Relaxed structures: Fm-3m Pt(111) on Fm-3m K2Te(111)

13 cells of Pt(111) on 3 of K2Te(111), with [3-41] along [1-21]; the film is strained by −0.8% and −0.8% in the plane and +1.2% along its normal. The learned potential PET-MAD placed the film on the substrate, for up to three pairs of terminations. DFT then relaxed up to 6 Å on each side of the interface, with the rest of the substrate held and the rest of the film rigid, and the same atoms of each slab alone.

The interface (K24Pt78Te12), relaxed in r2SCAN+rVV10:
114
Lattice="0 9.9585 0 -8.6243 -4.9793 0 0 0 43.2" pbc="T T F"
K -2.876 -1.657 7.136
K -5.751 3.322 7.136
K -0.001 3.322 7.136
Te -5.75 0.001 8.241
Te 0 0.001 8.241
Te -2.875 4.98 8.241
K -5.741 -3.311 9.455
K -8.616 1.669 9.455
K -2.867 1.669 9.455
K -5.75 0 11.788
K 0 0 11.788
K -2.875 4.979 11.788
Te -5.75 -3.32 12.962
Te -2.875 1.66 12.962
Te 0 6.639 12.962
K -2.875 -1.66 14.136
K -5.75 3.32 14.136
K 0 3.319 14.136
K -5.75 -3.32 16.483
K -2.875 1.66 16.483
K 0 6.639 16.483
Te -2.875 -1.66 17.657
Te -5.75 3.32 17.657
Te 0 3.32 17.657
K -5.75 0 18.83
K 0 0 18.83
K -2.875 4.979 18.83
K -8.606 -1.649 21.662
K -5.702 3.33 21.66
K -2.849 8.288 21.656
K -5.727 -3.299 21.784
K -8.575 1.655 21.784
K -2.852 1.656 21.782
Te -8.594 4.978 21.921
Te -2.842 4.985 22.215
Te -5.711 0.007 22.269
Pt -7.264 0.404 24.548
Pt -3.932 3.837 24.537
Pt -1.253 4.594 24.531
Pt -8.556 4.991 24.529
Pt -3.233 6.544 24.535
Pt -5.234 -1.561 24.554
Pt -4.55 1.183 24.55
Pt -7.88 -2.299 24.672
Pt -2.584 -0.739 24.675
Pt -1.891 1.931 24.668
Pt -6.582 3.068 24.676
Pt -5.911 5.729 24.679
Pt -0.613 7.313 24.678
Pt -7.485 -3.84 26.948
Pt -6.806 -1.151 26.93
Pt -4.164 -0.373 26.931
Pt -6.164 1.521 26.933
Pt -3.529 2.288 26.886
Pt -0.852 3.083 26.942
Pt -8.148 3.457 26.949
Pt -5.466 4.21 26.945
Pt -2.831 4.981 26.911
Pt -0.168 5.726 26.889
Pt -4.821 6.919 26.901
Pt -2.191 7.644 26.943
Pt -1.499 0.386 26.951
Pt -6.407 -2.701 29.215
Pt -3.761 -1.937 29.205
Pt -8.405 -0.779 29.201
Pt -5.749 -0.021 29.193
Pt -3.097 0.751 29.209
Pt -0.433 1.514 29.208
Pt -7.744 1.889 29.208
Pt -5.079 2.659 29.203
Pt -2.44 3.423 29.188
Pt -7.073 4.571 29.207
Pt -4.414 5.349 29.195
Pt -1.767 6.1 29.195
Pt -1.107 8.791 29.206
Pt -7.996 -2.343 31.47
Pt -5.342 -1.577 31.47
Pt -2.688 -0.811 31.47
Pt -7.332 0.338 31.47
Pt -4.679 1.104 31.47
Pt -2.025 1.87 31.47
Pt -6.669 3.019 31.47
Pt -4.015 3.785 31.47
Pt -1.362 4.551 31.47
Pt -6.005 5.701 31.47
Pt -3.352 6.467 31.47
Pt -0.698 7.233 31.47
Pt -0.035 9.914 31.47
Pt -7.555 -3.876 33.745
Pt -6.891 -1.195 33.745
Pt -4.238 -0.429 33.745
Pt -1.584 0.337 33.745
Pt -6.228 1.486 33.745
Pt -3.575 2.252 33.745
Pt -0.921 3.018 33.745
Pt -8.218 3.401 33.745
Pt -5.565 4.167 33.745
Pt -2.911 4.934 33.745
Pt -0.257 5.7 33.745
Pt -4.901 6.849 33.745
Pt -2.248 7.615 33.745
Pt -6.453 -2.726 36.06
Pt -3.8 -1.96 36.06
Pt -8.444 -0.811 36.06
Pt -5.79 -0.045 36.06
Pt -3.136 0.721 36.06
Pt -0.483 1.487 36.06
Pt -7.78 1.87 36.06
Pt -5.126 2.636 36.06
Pt -2.473 3.402 36.06
Pt -7.117 4.551 36.06
Pt -4.463 5.317 36.06
Pt -1.809 6.083 36.06
Pt -1.146 8.764 36.06

The strained slab of Fm-3m Pt(111) alone (Pt78), relaxed in r2SCAN+rVV10:
78
Lattice="0 9.9585 0 -8.6243 -4.9793 0 0 0 25.6" pbc="T T F"
Pt -7.901 -2.283 7.103
Pt -5.247 -1.517 7.103
Pt -2.593 -0.751 7.103
Pt -7.237 0.398 7.103
Pt -4.583 1.164 7.103
Pt -1.93 1.931 7.103
Pt -6.574 3.08 7.103
Pt -3.92 3.846 7.102
Pt -1.266 4.612 7.102
Pt -8.564 4.995 7.103
Pt -5.91 5.761 7.103
Pt -3.257 6.527 7.103
Pt -0.603 7.293 7.103
Pt -7.466 -3.815 9.406
Pt -6.803 -1.134 9.406
Pt -4.149 -0.368 9.406
Pt -1.496 0.398 9.406
Pt -6.14 1.547 9.406
Pt -3.486 2.313 9.406
Pt -0.832 3.079 9.406
Pt -8.129 3.462 9.406
Pt -5.476 4.228 9.406
Pt -2.822 4.994 9.405
Pt -0.169 5.76 9.406
Pt -4.812 6.91 9.406
Pt -2.159 7.675 9.406
Pt -6.353 -2.666 11.673
Pt -3.699 -1.899 11.673
Pt -8.343 -0.751 11.673
Pt -5.689 0.016 11.673
Pt -3.036 0.782 11.673
Pt -0.382 1.548 11.673
Pt -7.68 1.93 11.673
Pt -5.026 2.696 11.673
Pt -2.372 3.463 11.673
Pt -7.016 4.612 11.673
Pt -4.363 5.378 11.673
Pt -1.709 6.144 11.673
Pt -1.046 8.825 11.673
Pt -7.902 -2.293 13.938
Pt -5.248 -1.527 13.938
Pt -2.594 -0.761 13.938
Pt -7.238 0.388 13.938
Pt -4.585 1.154 13.938
Pt -1.931 1.92 13.938
Pt -6.575 3.069 13.938
Pt -3.921 3.835 13.938
Pt -1.268 4.601 13.938
Pt -8.565 4.985 13.938
Pt -5.911 5.751 13.938
Pt -3.258 6.517 13.938
Pt -0.604 7.283 13.938
Pt -7.461 -3.826 16.213
Pt -6.798 -1.145 16.213
Pt -4.144 -0.379 16.213
Pt -1.49 0.387 16.213
Pt -6.134 1.536 16.213
Pt -3.481 2.302 16.213
Pt -0.827 3.068 16.213
Pt -8.124 3.451 16.213
Pt -5.471 4.217 16.213
Pt -2.817 4.983 16.213
Pt -0.163 5.75 16.213
Pt -4.807 6.899 16.213
Pt -2.154 7.665 16.213
Pt -6.359 -2.676 18.528
Pt -3.706 -1.91 18.528
Pt -8.35 -0.761 18.528
Pt -5.696 0.005 18.528
Pt -3.042 0.771 18.528
Pt -0.389 1.537 18.528
Pt -7.686 1.92 18.528
Pt -5.032 2.686 18.528
Pt -2.379 3.452 18.528
Pt -7.023 4.601 18.528
Pt -4.369 5.367 18.528
Pt -1.715 6.133 18.528
Pt -1.052 8.814 18.528
